Relaxed structures: NH4At

Films of NH4At with (110) faces were cut to different thicknesses. Each has the bulk's composition, and bare surfaces. Indices refer to the conventional cell of the ordered crystal (P-43m). The in-plane lattice was held at the bulk's, and all atoms relaxed.

NH4At (P-43m), relaxed in r2SCAN+D3(BJ):
{"group": "P-43m", "cell": {"a": 4.39}, "sites": [["At", "1b", 0.5, 0.5, 0.5], ["H", "4e", 0.1357, 0.1357, 0.8643], ["N", "1a", 0, 0, 0]]}

The (110) surface of NH4At (P-43m), 6.2 Å film, relaxed in HSE06:
12
Lattice="4.4624 0 0 0 6.3108 0 0 0 17.7868" pbc="T T F"
H 0.606 3.155 6.724
At 2.279 0 7.241
H 3.859 2.308 7.515
N 4.449 3.155 7.532
H 3.859 4.003 7.515
H 0.566 3.155 8.391
H 0.566 0 9.396
N 4.449 0 10.255
H 3.859 0.847 10.272
H 3.859 5.463 10.272
At 2.279 3.155 10.545
H 0.606 0 11.062

The (110) surface of NH4At (P-43m), 6.2 Å film, relaxed in PBEsol:
12
Lattice="4.3516 0 0 0 6.1541 0 0 0 17.7868" pbc="T T F"
H 0.607 3.077 6.73
At 2.218 0 7.278
H 3.739 2.215 7.541
H 3.739 3.94 7.541
N 4.34 3.077 7.551
H 0.587 3.077 8.42
H 0.587 0 9.367
N 4.34 0 10.235
H 3.739 0.862 10.246
H 3.739 5.292 10.246
At 2.218 3.077 10.509
H 0.607 0 11.057

The (110) surface of NH4At (P-43m), 6.2 Å film, relaxed in r2SCAN:
12
Lattice="4.4369 0 0 0 6.2748 0 0 0 17.7868" pbc="T T F"
H 0.607 3.137 6.73
At 2.249 0 7.243
H 3.836 2.289 7.526
N 4.427 3.137 7.54
H 3.836 3.986 7.526
H 0.573 3.137 8.399
H 0.573 0 9.387
N 4.427 0 10.247
H 3.836 0.849 10.261
H 3.836 5.426 10.261
At 2.249 3.137 10.543
H 0.607 0 11.057

The (110) surface of NH4At (P-43m), 6.2 Å film, relaxed in r2SCAN+D3(BJ):
12
Lattice="4.3901 0 0 0 6.2085 0 0 0 17.7868" pbc="T T F"
H 0.613 3.104 6.738
At 2.217 0 7.237
H 3.791 2.255 7.527
N 4.382 3.104 7.544
H 3.791 3.953 7.527
H 0.57 3.104 8.407
H 0.57 0 9.38
N 4.382 0 10.243
H 3.791 0.849 10.26
H 3.791 5.359 10.26
At 2.217 3.104 10.55
H 0.613 0 11.049

The (110) surface of NH4At (P-43m), 9.2 Å film, relaxed in HSE06:
18
Lattice="4.4624 0 0 0 6.3108 0 0 0 20.8645" pbc="T T F"
H 0.553 3.155 6.594
At 2.318 0 7.254
H 3.82 2.302 7.4
N 4.406 3.155 7.408
H 3.82 4.009 7.4
H 0.533 3.155 8.257
H 0.669 0 9.589
N 0.076 0 10.432
H 3.938 0.835 10.432
At 2.201 3.155 10.432
H 3.938 5.476 10.432
H 0.669 0 11.276
H 0.533 3.155 12.607
H 3.82 2.302 13.464
N 4.406 3.155 13.456
H 3.82 4.009 13.464
At 2.318 0 13.611
H 0.553 3.155 14.271

The (110) surface of NH4At (P-43m), 9.2 Å film, relaxed in PBEsol:
18
Lattice="4.3516 0 0 0 6.1541 0 0 0 20.8645" pbc="T T F"
H 0.569 3.077 6.646
At 2.239 0 7.331
H 3.707 2.208 7.462
N 4.303 3.077 7.468
H 3.707 3.946 7.462
H 0.552 3.077 8.33
H 0.668 0 9.574
N 0.066 0 10.432
H 3.809 0.848 10.432
At 2.163 3.077 10.432
H 3.809 5.306 10.432
H 0.668 0 11.291
H 0.552 3.077 12.534
H 3.707 2.208 13.402
N 4.303 3.077 13.396
H 3.707 3.946 13.402
At 2.239 0 13.533
H 0.569 3.077 14.218

The (110) surface of NH4At (P-43m), 9.2 Å film, relaxed in r2SCAN:
18
Lattice="4.4369 0 0 0 6.2748 0 0 0 20.8645" pbc="T T F"
H 0.56 3.137 6.605
At 2.278 0 7.265
H 3.801 2.284 7.416
N 4.39 3.137 7.421
H 3.801 3.991 7.416
H 0.545 3.137 8.271
H 0.66 0 9.586
N 0.068 0 10.432
H 3.905 0.837 10.432
At 2.2 3.137 10.432
H 3.905 5.438 10.432
H 0.66 0 11.279
H 0.545 3.137 12.594
H 3.801 2.284 13.449
N 4.39 3.137 13.443
H 3.801 3.991 13.449
At 2.278 0 13.6
H 0.56 3.137 14.26

The (110) surface of NH4At (P-43m), 9.2 Å film, relaxed in r2SCAN+D3(BJ):
18
Lattice="4.3901 0 0 0 6.2085 0 0 0 20.8645" pbc="T T F"
H 0.577 3.104 6.624
At 2.235 0 7.276
H 3.762 2.249 7.421
N 4.349 3.104 7.432
H 3.762 3.96 7.421
H 0.542 3.104 8.287
H 0.653 0 9.586
N 0.059 0 10.432
H 3.85 0.837 10.432
At 2.185 3.104 10.432
H 3.85 5.371 10.432
H 0.653 0 11.278
H 0.542 3.104 12.578
H 3.762 2.249 13.444
N 4.349 3.104 13.432
H 3.762 3.96 13.444
At 2.235 0 13.589
H 0.577 3.104 14.24

The (110) surface of NH4At (P-43m), 12.3 Å film, relaxed in HSE06:
24
Lattice="4.4624 0 0 0 6.3108 0 0 0 23.9422" pbc="T T F"
H 0.56 3.155 6.587
At 2.3 0 7.204
H 3.826 2.304 7.392
N 4.414 3.155 7.401
H 3.826 4.007 7.392
H 0.54 3.155 8.251
H 0.625 0 9.485
N 0.032 0 10.33
H 3.898 0.838 10.331
H 3.898 5.473 10.331
At 2.229 3.155 10.422
H 0.626 0 11.171
H 0.626 3.155 12.771
At 2.229 0 13.52
H 3.898 2.318 13.611
N 0.032 3.155 13.612
H 3.898 3.993 13.611
H 0.625 3.155 14.457
H 0.54 0 15.692
N 4.414 0 16.541
H 3.826 0.851 16.551
H 3.826 5.459 16.551
At 2.3 3.155 16.738
H 0.56 0 17.356

The (110) surface of NH4At (P-43m), 12.3 Å film, relaxed in PBEsol:
24
Lattice="4.3516 0 0 0 6.1541 0 0 0 23.9422" pbc="T T F"
H 0.574 3.077 6.662
At 2.23 0 7.309
H 3.711 2.21 7.479
N 4.309 3.077 7.486
H 3.711 3.944 7.479
H 0.558 3.077 8.348
H 0.633 0 9.512
N 0.028 0 10.369
H 3.773 0.852 10.369
H 3.773 5.302 10.369
At 2.181 3.077 10.455
H 0.63 0 11.224
H 0.63 3.077 12.719
At 2.181 0 13.487
H 3.773 2.225 13.573
N 0.028 3.077 13.573
H 3.773 3.929 13.573
H 0.633 3.077 14.43
H 0.558 0 15.594
N 4.309 0 16.457
H 3.711 0.867 16.464
H 3.711 5.287 16.464
At 2.23 3.077 16.633
H 0.574 0 17.28

The (110) surface of NH4At (P-43m), 12.3 Å film, relaxed in r2SCAN:
24
Lattice="4.4369 0 0 0 6.2748 0 0 0 23.9422" pbc="T T F"
H 0.566 3.137 6.609
At 2.266 0 7.226
H 3.805 2.285 7.417
N 4.394 3.137 7.425
H 3.805 3.99 7.417
H 0.548 3.137 8.275
H 0.624 0 9.494
N 0.03 0 10.34
H 3.868 0.839 10.341
H 3.868 5.436 10.341
At 2.222 3.137 10.432
H 0.624 0 11.183
H 0.624 3.137 12.759
At 2.222 0 13.51
H 3.868 2.298 13.601
N 0.03 3.137 13.602
H 3.868 3.976 13.601
H 0.624 3.137 14.448
H 0.548 0 15.667
N 4.394 0 16.518
H 3.805 0.853 16.525
H 3.805 5.422 16.525
At 2.266 3.137 16.716
H 0.566 0 17.333

The (110) surface of NH4At (P-43m), 12.3 Å film, relaxed in r2SCAN+D3(BJ):
24
Lattice="4.3901 0 0 0 6.2085 0 0 0 23.9422" pbc="T T F"
H 0.577 3.104 6.634
At 2.227 0 7.243
H 3.766 2.25 7.435
N 4.353 3.104 7.445
H 3.766 3.958 7.435
H 0.55 3.104 8.298
H 0.62 0 9.501
N 0.025 0 10.348
H 3.819 0.84 10.349
H 3.819 5.368 10.349
At 2.195 3.104 10.449
H 0.622 0 11.188
H 0.622 3.104 12.754
At 2.195 0 13.493
H 3.819 2.264 13.593
N 0.025 3.104 13.595
H 3.819 3.944 13.593
H 0.62 3.104 14.441
H 0.55 0 15.645
N 4.353 0 16.498
H 3.766 0.854 16.507
H 3.766 5.354 16.507
At 2.227 3.104 16.699
H 0.577 0 17.309

The (110) surface of NH4At (P-43m), 15.4 Å film, relaxed in HSE06:
30
Lattice="4.4624 0 0 0 6.3108 0 0 0 27.0199" pbc="T T F"
H 0.556 3.155 6.556
At 2.301 0 7.186
H 3.824 2.303 7.362
N 4.41 3.155 7.37
H 3.824 4.008 7.362
H 0.536 3.155 8.22
H 0.635 0 9.477
N 0.042 0 10.322
H 3.906 0.836 10.322
H 3.906 5.474 10.322
At 2.212 3.155 10.386
H 0.635 0 11.164
H 0.585 3.155 12.669
At 2.254 0 13.51
H 3.858 2.315 13.51
N 4.453 3.155 13.51
H 3.858 3.996 13.51
H 0.585 3.155 14.35
H 0.635 0 15.856
At 2.212 3.155 16.634
N 0.042 0 16.698
H 3.906 0.836 16.698
H 3.906 5.474 16.698
H 0.635 0 17.542
H 0.536 3.155 18.8
N 4.41 3.155 19.65
H 3.824 2.303 19.658
H 3.824 4.008 19.658
At 2.301 0 19.834
H 0.556 3.155 20.464

The (110) surface of NH4At (P-43m), 15.4 Å film, relaxed in PBEsol:
30
Lattice="4.3516 0 0 0 6.1541 0 0 0 27.0199" pbc="T T F"
H 0.571 3.077 6.648
At 2.231 0 7.311
H 3.709 2.21 7.465
N 4.306 3.077 7.471
H 3.709 3.944 7.465
H 0.556 3.077 8.333
H 0.639 0 9.527
N 0.035 0 10.384
H 3.78 0.851 10.383
At 2.175 3.077 10.439
H 3.78 5.303 10.383
H 0.636 0 11.24
H 0.595 3.077 12.657
At 2.183 0 13.51
H 3.739 2.221 13.51
N 4.342 3.077 13.51
H 3.739 3.933 13.51
H 0.595 3.077 14.363
H 0.636 0 15.78
N 0.035 0 16.636
H 3.78 0.851 16.637
At 2.175 3.077 16.58
H 3.78 5.303 16.637
H 0.639 0 17.493
H 0.556 3.077 18.687
N 4.306 3.077 19.549
H 3.709 2.21 19.555
H 3.709 3.944 19.555
At 2.231 0 19.709
H 0.571 3.077 20.372

The (110) surface of NH4At (P-43m), 15.4 Å film, relaxed in r2SCAN:
30
Lattice="4.4369 0 0 0 6.2748 0 0 0 27.0199" pbc="T T F"
H 0.563 3.137 6.577
At 2.266 0 7.208
H 3.803 2.284 7.386
N 4.391 3.137 7.393
H 3.803 3.991 7.386
H 0.545 3.137 8.243
H 0.632 0 9.489
N 0.038 0 10.335
H 3.876 0.838 10.335
H 3.876 5.436 10.335
At 2.208 3.137 10.398
H 0.632 0 11.178
H 0.587 3.137 12.668
At 2.235 0 13.51
H 3.833 2.295 13.51
N 4.429 3.137 13.51
H 3.833 3.98 13.51
H 0.587 3.137 14.352
H 0.632 0 15.842
At 2.208 3.137 16.622
N 0.038 0 16.685
H 3.876 0.838 16.685
H 3.876 5.436 16.685
H 0.632 0 17.531
H 0.545 3.137 18.777
H 3.803 2.284 19.634
N 4.391 3.137 19.627
H 3.803 3.991 19.634
At 2.266 0 19.812
H 0.563 3.137 20.443

The (110) surface of NH4At (P-43m), 15.4 Å film, relaxed in r2SCAN+D3(BJ):
30
Lattice="4.3901 0 0 0 6.2085 0 0 0 27.0199" pbc="T T F"
H 0.575 3.104 6.603
At 2.228 0 7.232
H 3.764 2.25 7.406
N 4.351 3.104 7.415
H 3.764 3.958 7.406
H 0.548 3.104 8.268
H 0.627 0 9.506
N 0.032 0 10.352
H 3.825 0.84 10.353
At 2.192 3.104 10.418
H 3.825 5.369 10.353
H 0.627 0 11.194
H 0.588 3.104 12.669
At 2.201 0 13.51
H 3.786 2.261 13.51
N 4.381 3.104 13.51
H 3.786 3.948 13.51
H 0.588 3.104 14.351
H 0.627 0 15.826
At 2.192 3.104 16.602
N 0.032 0 16.668
H 3.825 0.84 16.667
H 3.825 5.369 16.667
H 0.627 0 17.514
H 0.548 3.104 18.752
H 3.764 2.25 19.614
N 4.351 3.104 19.605
H 3.764 3.958 19.614
At 2.228 0 19.788
H 0.575 3.104 20.417
